Relaxed structures: amorphous SiO2/HfO2 with an oxide layer of 75% Lu and 25% Ce

Each slab has the added oxide between SiO2 below and HfO2 above. Learned potentials melted, quenched and relaxed it. DFT then relaxed only its middle, for up to 12 steps.

A slab (Ce2Hf24Lu6O109Si24), relaxed in r2SCAN:
165
Lattice="10.5 0 0 0 10.5 0 0 0 29" pbc="T T F"
O 5.556 5.339 5.222
O 2.915 6.08 5.249
O 4.749 7.971 5.343
O 3.831 10.454 5.262
O 6.627 9.704 5.365
O 1.243 9.675 5.496
Si 4.431 6.442 5.728
O 7.293 3.114 5.774
O 9.223 9.119 5.764
Si 5.069 9.499 5.801
O 1.045 4.351 5.883
O 0.517 7.113 5.881
Si 2.395 0.167 6.06
O 1.891 1.73 6.115
Si 1.555 5.878 6.138
O 9.864 2.401 6.186
Si 6.113 4.17 6.221
Si 0.204 8.68 6.273
Si 7.862 9.688 6.442
Si 0.844 2.901 6.619
O 4.822 3.277 6.693
Si 8.362 2.306 6.752
O 8.015 0.734 6.931
O 4.457 6.346 7.342
O 5.171 9.845 7.4
O 2.683 10.059 7.546
O 6.718 4.893 7.559
O 1.917 5.953 7.72
O 7.599 8.615 7.657
O 0.293 8.938 7.88
O 8.348 3.036 8.223
O 0.941 3.118 8.233
Si 4.509 2.993 8.272
Si 3.371 5.82 8.404
Si 4.021 10.445 8.382
O 3.85 1.557 8.472
Si 7.117 3.914 8.803
O 3.652 4.265 8.822
O 5.868 2.966 9.147
Si 7.777 8.769 9.341
Si 0.257 9.674 9.297
O 0.628 0.739 9.408
O 3.345 6.932 9.561
Si 0.713 2.374 9.673
O 7.636 7.21 9.714
O 9.255 9.339 9.808
O 3.844 9.588 9.764
O 7.715 4.623 10.117
O 1.331 8.775 10.19
Si 2.952 8.313 10.283
O 6.806 9.615 10.346
O 2.06 2.849 10.5
O 9.978 2.938 10.499
Si 7.408 6.082 10.826
O 5.782 6.021 11.104
O 1.038 5.35 11.344
O 6.589 1.39 11.649
Si 1.983 4.03 11.641
O 2.908 7.827 11.817
Si 6.559 10.255 11.876
Lu 9.611 4.237 12.029
O 3.521 4.473 11.989
O 8.507 6.125 11.983
Si 4.995 5.154 12.23
Lu 0.76 7.398 12.299
O 5.227 9.629 12.519
O 5.956 3.899 12.56
Si 6.675 2.465 12.857
O 1.22 3.331 12.928
O 7.776 9.958 12.971
O 8.265 2.851 13.184
O 4.761 6.248 13.424
Lu 3.873 8.462 13.554
O 1.683 9.058 13.736
O 0.26 6.324 13.863
O 5.859 1.733 14.011
O 9.751 9.571 14.583
Si 8.123 9.764 14.562
Lu 2.276 2.726 14.655
Si 0.841 9.777 14.935
O 0.968 0.927 15.017
Ce 9.484 2.308 15.151
O 7.44 8.532 15.313
O 7.888 0.72 15.44
O 0.576 3.632 15.452
O 5.824 3.823 15.625
Ce 4.907 5.666 15.597
O 3.715 7.675 15.58
O 3.623 1.324 15.703
Lu 10.399 5.595 15.703
O 8.648 4.271 15.819
O 3.1 4.417 15.783
Hf 5.588 1.817 15.947
O 1.268 9.078 16.355
O 6.147 0.039 17.22
O 6.553 6.154 17.229
O 1.381 6.104 17.278
Lu 7.836 7.994 17.311
O 9.524 2.138 17.385
O 9.212 6.299 17.442
Hf 2.705 7.94 17.369
O 6.958 2.631 17.537
O 4.342 2.639 17.624
O 1.693 2.717 17.611
O 9.079 9.701 17.646
Hf 2.91 1.085 17.718
Hf 7.842 4.579 17.651
O 3.937 6.177 17.653
O 3.646 9.688 17.683
Hf 7.966 0.88 17.942
Hf 2.664 4.488 17.888
O 1.219 0.667 18.872
O 1.21 8.032 18.91
O 6.401 8.155 18.907
Hf 0.154 2.605 19.008
Hf 0.047 6.288 19.019
Hf 5.222 9.803 19.031
Hf 5.329 6.362 19.101
Hf 10.436 9.598 19.11
Hf 5.545 2.753 19.203
O 6.451 4.572 19.231
O 9.15 4.329 19.257
O 1.141 4.51 19.261
O 6.569 0.945 19.507
O 3.945 1.017 19.504
O 3.918 4.429 19.533
O 3.944 7.928 19.517
O 9.256 0.979 19.581
O 9.233 7.883 19.583
O 5.075 2.701 21.176
O 10.325 2.701 21.178
O 5.076 6.203 21.178
O 10.326 6.201 21.18
O 5.077 9.699 21.179
O 10.329 9.696 21.183
O 2.549 2.709 21.372
O 7.798 2.7 21.37
O 2.547 6.212 21.374
O 7.799 6.204 21.374
O 2.549 9.706 21.373
O 7.8 9.7 21.373
Hf 3.664 0.957 21.659
Hf 8.914 0.951 21.661
Hf 3.663 4.46 21.66
Hf 8.914 4.452 21.66
Hf 3.666 7.958 21.662
Hf 8.918 7.952 21.665
Hf 1.078 2.707 22.762
Hf 6.326 2.7 22.76
Hf 1.078 6.208 22.766
Hf 6.329 6.202 22.763
Hf 1.081 9.705 22.767
Hf 6.329 9.7 22.763
O 5.031 0.955 23.134
O 10.283 0.957 23.135
O 5.032 4.456 23.134
O 10.282 4.457 23.136
O 5.037 7.953 23.136
O 10.287 7.952 23.141
O 2.224 0.959 23.184
O 7.473 0.951 23.185
O 7.473 4.449 23.184
O 2.224 4.459 23.186
O 2.23 7.96 23.193
O 7.478 7.953 23.191

A slab (Ce2Hf24Lu6O109Si24), relaxed in r2SCAN:
165
Lattice="10.5 0 0 0 10.5 0 0 0 29" pbc="T T F"
O 7.792 6.409 5.252
O 9.318 0.576 5.365
O 4.4 3.028 5.442
O 6.5 4.325 5.404
O 5.131 6.697 5.36
O 0.735 9.336 5.389
O 9.634 3.344 5.535
O 1.735 3.892 5.627
O 2.828 7.731 5.649
O 7.236 1.981 5.69
O 10.344 5.91 5.743
Si 6.416 5.857 5.826
Si 8.843 1.992 6.025
Si 5.953 2.95 6.006
O 9.013 8.357 6.005
Si 0.259 4.372 6.146
Si 9.833 9.723 6.101
Si 9.035 6.769 6.207
Si 2.049 9.017 6.247
Si 3.193 3.701 6.355
O 2.794 10.474 6.354
Si 3.943 6.858 6.462
O 3.531 5.275 6.836
O 3.059 2.506 7.477
O 6.294 5.914 7.455
O 9.304 1.963 7.594
O 5.747 2.725 7.595
Si 2.815 0.906 7.707
O 4.352 7.884 7.698
O 1.593 8.544 7.729
O 9.842 10.011 7.702
O 0.318 4.396 7.773
O 8.743 6.346 7.78
Si 10.226 0.905 8.428
O 1.346 0.961 8.398
O 3.918 0.04 8.592
Si 7.461 5.685 8.557
O 7.516 4.09 8.874
Si 4.289 8.972 8.906
O 1.511 6.407 8.966
Si 6.024 3.346 9.105
Si 0.847 4.923 9.197
Si 1.659 7.959 9.202
O 4.973 4.417 9.649
O 5.711 8.889 9.662
O 7.153 6.605 9.832
O 1.935 4.005 9.878
O 3.088 8.403 9.897
O 8.395 8.947 9.915
O 9.86 0.619 9.997
O 6.049 2.137 10.216
Si 7.03 8.141 10.246
O 0.563 8.656 10.224
O 10.138 5.2 10.285
Si 9.716 9.605 10.558
Lu 3.479 4.661 11.084
Si 5.271 1.854 11.639
O 1.678 6.253 11.719
O 3.778 2.532 11.758
Si 0.199 5.517 11.787
O 6.871 8.16 11.842
O 5.22 0.286 11.961
O 4.562 6.546 12.239
O 9.778 9.48 12.187
O 9.799 6.703 12.491
Lu 1.158 8.127 12.489
O 0.42 4.165 12.638
Lu 4.986 8.865 12.685
O 6.069 2.687 12.836
Lu 8.396 8.188 13.253
O 2.903 8.896 13.44
O 3.542 4.534 13.559
Si 4.588 5.757 13.639
O 8.27 3.659 13.805
Lu 2.945 2.498 13.853
Si 6.678 3.583 14.022
O 6.083 5.146 14.049
O 0.835 1.726 14.079
Hf 10.117 3.479 14.305
O 6.465 8.846 14.341
O 0.892 7.591 14.689
O 4.219 1.04 14.753
O 4.289 6.874 14.813
O 8.74 7.317 15.168
O 10.424 5.16 15.296
Hf 2.8 8.238 15.357
O 6.365 2.965 15.49
Si 10.223 6.727 15.509
Hf 0.806 1.018 15.972
O 2.185 2.791 15.968
Ce 6.252 7.64 16.097
O 9.835 2.544 16.162
Ce 5.412 0.889 16.326
O 2.19 9.989 16.318
O 9.866 10.133 16.293
O 4.473 8.862 16.579
O 10.402 7.064 17.109
O 2.406 7.339 17.19
O 5.513 6.075 17.373
O 4.477 2.847 17.468
Lu 6.268 3.983 17.49
O 6.978 10.369 17.59
O 7.756 7.738 17.744
Hf 9.441 8.85 17.709
O 7.674 2.422 17.94
Hf 2.562 3.285 17.869
O 1.019 1.679 17.992
Hf 9.574 3.301 17.984
O 8.349 4.906 18.015
Hf 2.943 9.153 18.183
O 4.314 0.253 18.278
O 0.658 4.515 18.292
O 0.883 9.134 18.523
O 2.971 5.134 18.633
Hf 1.204 6.463 18.66
Hf 7.591 0.928 19.167
Hf 7.753 6.379 19.247
Hf 4.604 6.117 19.298
O 9.212 10.121 19.283
Hf 0.612 0.423 19.486
O 6.079 4.844 19.545
O 9.624 7.194 19.628
Si 4.071 1.052 19.695
O 9.568 2.137 19.716
O 2.993 2.337 19.709
O 2.799 7.554 19.672
O 5.739 1.644 19.772
O 6.035 7.522 19.779
O 2.647 10.407 19.84
O 0.806 1.01 21.404
O 4.303 1.011 21.404
O 7.804 1.012 21.406
O 0.806 6.262 21.396
O 4.306 6.263 21.396
O 7.807 6.263 21.398
O 0.806 3.537 21.594
O 4.303 3.537 21.591
O 7.804 3.539 21.594
O 0.805 8.789 21.594
O 4.311 8.79 21.593
O 7.809 8.791 21.59
Hf 2.554 2.42 21.887
Hf 6.053 2.423 21.884
Hf 9.554 2.422 21.885
Hf 2.558 7.674 21.877
Hf 6.059 7.674 21.877
Hf 9.556 7.674 21.88
Hf 0.807 5.01 22.982
Hf 4.305 5.01 22.98
Hf 7.806 5.011 22.982
Hf 0.806 10.257 22.988
Hf 4.308 10.258 22.987
Hf 7.808 10.258 22.988
O 2.554 6.303 23.349
O 2.553 1.05 23.362
O 6.051 1.055 23.36
O 9.558 1.053 23.36
O 2.556 3.86 23.411
O 6.053 3.865 23.406
O 9.555 3.862 23.409
O 6.056 6.306 23.352
O 9.559 6.303 23.354
O 2.559 9.108 23.407
O 6.061 9.111 23.409
O 9.554 9.109 23.412

A slab (Ce2Hf24Lu6O109Si24), relaxed in r2SCAN:
165
Lattice="10.5 0 0 0 10.5 0 0 0 29" pbc="T T F"
O 3.676 7.601 5.223
O 5.307 5.463 5.439
O 3.082 10.198 5.357
O 2.122 2.226 5.52
O 2.661 4.949 5.514
O 0.123 4.007 5.715
O 5.762 9.239 5.73
Si 3.829 6.07 5.821
O 0.396 0.261 5.948
Si 4.127 9.036 5.902
O 7.866 4.524 5.972
O 7.292 7.121 5.964
O 8.358 9.813 6.027
Si 1.979 0.696 6.096
O 8.884 2.026 6.073
Si 1.704 3.715 6.077
Si 6.698 5.622 6.319
Si 9.169 3.607 6.397
Si 7.172 8.71 6.396
Si 9.377 0.523 6.526
O 3.804 6.419 7.403
O 4.008 9.13 7.519
O 2.336 0.606 7.691
O 1.901 3.538 7.679
O 6.119 5.39 7.871
O 9.402 3.874 7.982
O 7.287 8.563 8.03
O 9.405 0.626 8.152
O 8.967 6.445 8.266
Si 3.455 10.267 8.514
Si 4.685 5.792 8.594
Si 9.754 5.168 8.887
O 0.86 5.498 8.94
Si 8.414 7.812 8.941
O 4.608 0.813 9.037
Si 2.055 4.377 9.051
O 3.65 4.723 9.223
O 9.671 8.773 9.258
O 2.738 9.375 9.645
Si 9.678 10.369 9.573
O 5.023 6.883 9.748
O 0.578 0.268 10.3
O 7.59 7.516 10.334
O 1.792 3.549 10.427
O 9.288 4.817 10.368
O 8.47 0.167 10.61
Si 4.627 1.052 10.665
Si 6.183 6.886 10.905
Si 1.957 10.103 10.869
O 5.884 0.163 11.175
O 4.925 2.562 11.223
O 3.122 0.719 11.259
O 6.403 5.368 11.362
Lu 7.929 4.101 11.645
Si 7.376 0.484 11.754
Si 1.89 4.161 11.927
O 2.074 5.752 11.982
O 1.719 9.022 12.012
O 7.534 2.06 12.145
O 5.653 7.712 12.207
O 0.57 3.545 12.678
Si 4.52 2.833 12.787
O 3.106 3.557 12.822
Ce 3.102 7.533 12.812
O 7.526 10.287 13.211
O 4.493 1.394 13.538
O 5.626 3.64 13.685
O 8.722 4.046 13.697
O 3.829 9.339 13.773
Lu 6.943 8.291 13.867
Si 10.238 3.488 14.031
O 9.043 7.62 14.209
Si 3.568 0.315 14.343
O 1.334 7.388 14.299
Lu 7.484 2.127 14.365
O 2.054 0.805 14.617
O 9.912 1.992 14.643
O 3.848 6.299 14.618
O 6.709 6.295 14.902
Si 10.461 7.957 14.912
O 0.272 4.448 15.215
Hf 5.183 4.913 15.296
O 0.057 9.435 15.619
Ce 8.561 5.603 15.669
O 4.253 0.299 15.82
O 7.097 3.775 15.848
Lu 1.986 5.73 15.777
O 6.403 9.031 15.78
Hf 0.575 0.847 15.931
O 3.461 4.079 15.871
O 6.833 1.09 16.075
O 10.407 7.02 16.291
Si 5.754 10.427 16.268
O 9.609 1.453 17.382
O 1.647 1.903 17.434
O 8.177 6.623 17.486
O 5.414 4.734 17.553
O 2.115 7.145 17.59
O 1.819 9.748 17.714
Hf 6.907 3.262 17.844
O 8.896 4.191 17.802
O 1.568 4.556 17.777
O 5.135 7.314 17.797
O 5.343 9.964 17.831
O 5.268 2.146 17.877
Lu 3.466 3.245 17.861
Hf 0.197 8.444 17.88
O 8.933 9.38 17.868
Lu 7.021 8.375 18.042
Hf 0.088 3.13 18.231
Hf 3.572 8.432 18.227
Hf 8.919 0.426 19.224
O 7.345 1.731 19.172
O 10.464 6.928 19.183
Hf 1.845 0.599 19.331
Hf 8.688 5.741 19.291
Hf 1.804 5.849 19.331
Hf 5.281 5.895 19.303
Hf 5.396 0.787 19.381
O 3.472 1.707 19.512
O 6.979 4.403 19.645
O 0.126 1.75 19.688
O 3.549 4.541 19.665
O 7.037 6.938 19.677
O 3.492 7.069 19.701
O 0.169 9.651 19.72
O 0.043 4.476 19.82
O 3.578 9.727 19.767
O 7.075 9.799 19.77
O 1.813 0.354 21.421
O 5.313 0.357 21.415
O 8.804 0.356 21.417
O 1.815 5.605 21.425
O 5.317 5.608 21.427
O 8.806 5.606 21.429
O 1.817 3.077 21.614
O 5.314 3.079 21.619
O 8.812 3.08 21.617
O 1.816 8.326 21.616
O 5.319 8.326 21.62
O 8.815 8.326 21.617
Hf 0.066 4.193 21.906
Hf 3.566 4.193 21.907
Hf 7.064 4.196 21.91
Hf 0.065 9.441 21.902
Hf 3.568 9.44 21.901
Hf 7.065 9.442 21.901
Hf 1.815 1.604 23.004
Hf 5.314 1.602 23.004
Hf 8.811 1.605 23.003
Hf 1.816 6.856 23.008
Hf 5.317 6.855 23.013
Hf 8.815 6.857 23.013
O 0.058 0.309 23.373
O 3.567 0.306 23.374
O 7.06 0.309 23.375
O 0.066 2.749 23.426
O 3.563 2.749 23.433
O 7.063 2.751 23.433
O 0.067 5.559 23.38
O 3.566 5.559 23.383
O 7.063 5.559 23.391
O 0.066 8.002 23.431
O 3.566 8.001 23.431
O 7.068 8.004 23.435

A slab (Ce2Hf24Lu6O109Si24), relaxed in r2SCAN:
165
Lattice="10.5 0 0 0 10.5 0 0 0 29" pbc="T T F"
O 2.317 4.683 5.173
O 10.159 4.002 5.335
O 4.77 3.497 5.366
O 4.715 6.122 5.444
O 7.372 3.883 5.725
Si 3.841 4.795 5.765
O 1.594 2.268 5.947
Si 1.159 3.825 5.962
O 6.919 7.622 5.977
O 6.469 1.469 6.199
Si 6.066 3.047 6.25
O 2.811 0.039 6.319
Si 8.874 3.632 6.287
O 8.157 9.908 6.32
Si 5.41 7.195 6.454
O 4.389 8.449 6.522
O 8.982 2.022 6.58
O 9.612 7.793 6.734
Si 7.846 0.887 6.876
Si 8.081 8.376 6.861
Si 2.26 1.358 7.096
Si 3.17 9.232 7.213
O 3.602 4.779 7.365
O 1.856 8.238 7.379
O 1.033 4.197 7.548
O 8.996 4.578 7.61
O 5.712 3.369 7.821
O 3.384 2.216 7.908
Si 0.318 7.854 7.855
O 5.585 6.609 7.969
O 1.217 0.791 8.198
Si 4.162 3.597 8.307
O 7.567 8.204 8.421
O 7.768 0.681 8.462
Si 10.361 4.846 8.462
O 0.245 6.421 8.628
O 3.718 9.927 8.589
O 10.392 9.069 8.831
Si 6.385 7.381 9.171
Si 0.725 10.332 9.421
O 5.609 0.85 9.781
O 5.488 8.563 9.835
Si 7.214 1.193 9.883
O 4.002 3.844 9.874
O 9.979 4.317 9.942
Si 4.724 9.971 9.868
O 7.794 2.707 10.143
O 10.35 0.86 10.341
O 7.006 6.444 10.276
O 1.81 9.664 10.374
O 1.876 2.457 10.804
Si 8.929 3.528 10.947
O 7.708 0.464 11.21
Si 3.171 3.332 11.159
Lu 8.794 6.812 11.333
Si 0.644 1.636 11.532
O 4.229 10.016 11.491
O 9.083 8.805 11.676
O 2.585 4.697 11.839
O 8.26 4.626 11.918
O 10.005 2.779 11.983
O 4.148 2.594 12.184
O 0.172 6.194 12.275
Si 8.017 9.803 12.268
Lu 2.172 9.382 12.364
O 3.082 7.349 12.482
O 6.54 9.133 12.611
O 1.195 0.765 12.732
Si 3.343 5.816 12.733
Si 5.149 9.886 12.899
O 4.898 5.523 13.034
O 7.881 6.824 13.287
Hf 6.833 5.08 13.442
O 5.506 0.822 13.499
Si 5.006 2.352 13.55
O 6.371 3.187 13.556
Ce 0.222 4.858 13.616
O 8.566 10.433 13.673
O 4.128 9.234 13.955
O 2.515 5.598 14.202
O 1.367 8.52 14.252
O 8.7 4.503 14.604
O 4.106 2.672 14.851
Lu 3.27 7.6 14.925
O 10.181 6.693 15.275
Lu 8.088 7.28 15.292
O 6.528 5.817 15.439
Si 0.515 8.043 15.51
Hf 8.534 0.175 15.566
O 0.722 3.647 15.57
Lu 3.136 4.233 15.775
O 7.069 9.156 15.82
O 7.524 1.981 15.852
O 10.058 1.459 16.008
Hf 9.043 3.324 16.097
O 9.954 9.134 16.157
O 4.019 6.118 16.418
O 1.723 7.9 16.651
Hf 1.008 2.155 17.338
Hf 5.783 5.784 17.329
O 4.926 3.873 17.405
O 2.374 0.58 17.548
O 7.591 4.113 17.537
O 2.367 3.606 17.646
O 7.526 7.213 17.596
O 7.807 0.234 17.666
Ce 6.232 2.14 17.68
Hf 6.451 9.099 17.744
O 5.119 0.103 18.033
O 9.986 3.287 17.981
O 4.952 7.806 18.048
Lu 1.002 9.44 17.985
O 0.03 0.809 18.61
O 9.892 5.737 19.095
Hf 3.504 0.591 19.215
Hf 3.559 3.885 19.21
O 9.877 8.873 19.211
Hf 8.844 0.223 19.342
Hf 8.727 4.121 19.274
O 4.76 5.584 19.269
Hf 3.486 7.12 19.303
Hf 8.697 7.22 19.284
O 4.773 2.222 19.391
O 7.759 2.109 19.642
O 2.547 9.094 19.563
O 2.274 5.618 19.72
O 7.335 9.094 19.685
O 2.248 2.135 19.764
O 7.414 5.627 19.81
O 8.676 0.349 21.384
O 3.425 0.356 21.376
O 3.423 3.858 21.38
O 8.674 3.855 21.383
O 3.418 7.365 21.378
O 8.67 7.354 21.382
O 0.899 0.357 21.571
O 6.15 0.356 21.577
O 0.897 3.858 21.572
O 6.15 3.856 21.577
O 0.894 7.358 21.572
O 6.145 7.356 21.574
Hf 2.015 2.107 21.861
Hf 7.265 2.105 21.87
Hf 2.011 5.61 21.863
Hf 7.262 5.608 21.868
Hf 2.014 9.108 21.86
Hf 7.263 9.106 21.867
Hf 4.678 0.355 22.962
Hf 9.933 0.353 22.963
Hf 4.678 3.855 22.964
Hf 9.93 3.855 22.965
Hf 4.675 7.357 22.962
Hf 9.928 7.356 22.964
O 3.386 2.108 23.333
O 8.639 2.108 23.339
O 3.383 5.612 23.333
O 8.636 5.608 23.338
O 3.385 9.112 23.334
O 8.636 9.105 23.34
O 0.579 2.105 23.385
O 5.827 2.105 23.39
O 0.577 5.607 23.387
O 5.823 5.607 23.39
O 0.578 9.106 23.387
O 5.826 9.104 23.39

A slab (Ce2Hf24Lu6O109Si24), relaxed in r2SCAN:
165
Lattice="10.5 0 0 0 10.5 0 0 0 29" pbc="T T F"
O 1.498 8.148 5.031
O 9.318 9.075 5.133
O 4.139 8.991 5.161
O 6.758 9.815 5.401
O 3.448 6.298 5.451
Si 2.994 7.885 5.634
Si 0.307 8.926 5.822
O 0.81 10.486 5.926
Si 5.265 9.789 6.087
Si 8.231 9.89 6.059
O 5.073 0.924 6.261
O 8.931 0.849 6.451
O 4.364 3.748 6.492
O 0.397 2.699 6.703
Si 3.603 5.219 6.712
Si 0.012 1.104 6.814
Si 4.455 2.186 7.098
O 2.082 4.79 7.142
O 2.825 8.132 7.242
O 10.45 8.149 7.241
O 2.952 1.601 7.297
O 5.263 8.869 7.464
O 8.076 9.159 7.492
Si 1.056 3.74 7.812
O 4.382 6.175 7.82
O 8.307 6.559 7.912
Si 4.171 7.804 8.1
Si 9.045 8.014 8.07
O 0.596 0.721 8.312
O 5.297 2.321 8.497
Si 2.056 1.378 8.63
O 6.665 4.502 8.613
O 10.365 4.466 8.619
Si 8.4 5.135 8.727
O 1.813 2.923 9.052
Si 5.974 3.347 9.514
O 2.798 0.31 9.637
O 3.938 8.246 9.609
O 9.321 8.396 9.639
O 6.988 2.443 10.331
O 8.625 5.363 10.282
O 8.617 0.383 10.378
Si 3.37 9.509 10.49
O 4.905 4.003 10.563
Si 8.9 9.358 10.886
O 9.418 2.869 11.016
Si 8.221 1.766 11.105
O 2.092 8.764 11.253
Si 9.151 4.412 11.49
O 4.513 9.904 11.519
O 7.68 8.771 11.717
O 3.531 2.157 11.905
Si 4.159 3.667 11.941
O 0.093 5.003 12.012
O 10.143 9.601 11.992
O 2.847 4.632 12.224
Si 1.189 9.309 12.445
O 7.924 4.452 12.514
O 7.723 1.569 12.634
Si 1.328 4.365 12.807
Lu 5.972 9.173 12.812
O 1.895 0.224 12.876
O 1.137 2.716 12.906
Si 2.438 1.715 13.007
O 5.107 3.765 13.281
Hf 7.085 3.153 13.801
O 5.764 7.249 13.839
O 0.922 8.509 13.841
O 1.394 4.763 14.373
O 3.008 2.041 14.511
O 9.222 3.264 14.454
O 4.161 9.147 14.517
O 7.321 9.528 14.58
Lu 9.727 10.094 14.661
Si 4.559 7.617 14.912
O 3.344 6.534 15.024
O 6.698 1.641 15.084
Lu 3.604 4.31 15.089
O 7.322 4.779 15.294
O 9.525 5.97 15.345
O 0.829 0.7 15.434
Lu 0.692 2.773 15.422
Lu 7.511 7.132 15.356
Si 8.905 4.481 15.498
Si 7.013 0.208 15.745
Ce 1.034 7.188 15.702
Lu 3.116 0.124 15.771
O 9.668 8.433 15.921
O 5.439 7.486 16.294
O 8.5 0.171 16.456
O 5.026 3.762 16.468
O 2.163 8.835 16.464
O 5.713 10.269 16.633
O 2.168 3.727 16.672
O 9.537 3.713 16.8
O 7.621 7.624 17.439
Hf 5.846 8.672 17.925
Hf 9.183 8.948 17.916
O 3.241 0.403 17.956
O 0.515 7.812 18.081
Ce 5.495 3.989 18.387
O 0.416 5.324 18.419
O 3.729 5.551 18.374
O 0.221 10.346 18.38
O 7.59 4.941 18.51
Hf 2.037 9.21 18.542
Hf 2.152 4.184 18.626
O 3.92 8.379 18.572
O 7.434 9.8 18.675
Hf 9.386 3.949 18.798
O 5.87 1.929 19.052
O 0.692 2.84 19.172
O 3.547 2.971 19.413
O 8.769 2.189 19.516
Hf 3.974 1.088 19.737
O 5.894 7.582 19.71
O 9.065 7.668 19.7
Hf 7.306 0.796 19.945
Hf 0.155 1.073 19.939
Hf 7.472 6.402 19.933
Hf 0.401 6.68 19.922
Hf 3.907 6.773 19.941
O 2.063 7.855 20.131
O 2.088 0.15 20.295
O 5.601 5.204 20.4
O 2.104 5.312 20.425
O 9.239 5.176 20.462
O 5.494 10.392 20.459
O 9.125 10.399 20.526
O 3.846 1.147 22.063
O 7.366 1.149 22.068
O 0.361 1.155 22.069
O 0.363 6.404 22.064
O 3.863 6.4 22.067
O 7.345 6.403 22.069
O 3.856 3.871 22.25
O 0.357 3.881 22.266
O 7.351 3.877 22.256
O 0.361 9.127 22.256
O 3.86 9.123 22.258
O 7.363 9.127 22.266
Hf 2.109 4.994 22.547
Hf 9.104 4.992 22.549
Hf 2.11 10.245 22.549
Hf 5.609 10.238 22.547
Hf 5.601 4.996 22.551
Hf 9.113 10.246 22.555
Hf 3.853 2.407 23.645
Hf 7.354 2.41 23.647
Hf 0.361 7.66 23.646
Hf 0.358 2.408 23.652
Hf 3.859 7.656 23.651
Hf 7.358 7.656 23.653
O 2.105 1.116 24.024
O 5.604 1.116 24.011
O 9.111 1.118 24.026
O 2.111 6.367 24.018
O 5.604 6.364 24.029
O 9.107 6.367 24.015
O 2.111 3.558 24.075
O 5.601 3.557 24.075
O 9.1 3.557 24.074
O 2.109 8.809 24.077
O 5.608 8.806 24.078
O 9.114 8.806 24.078
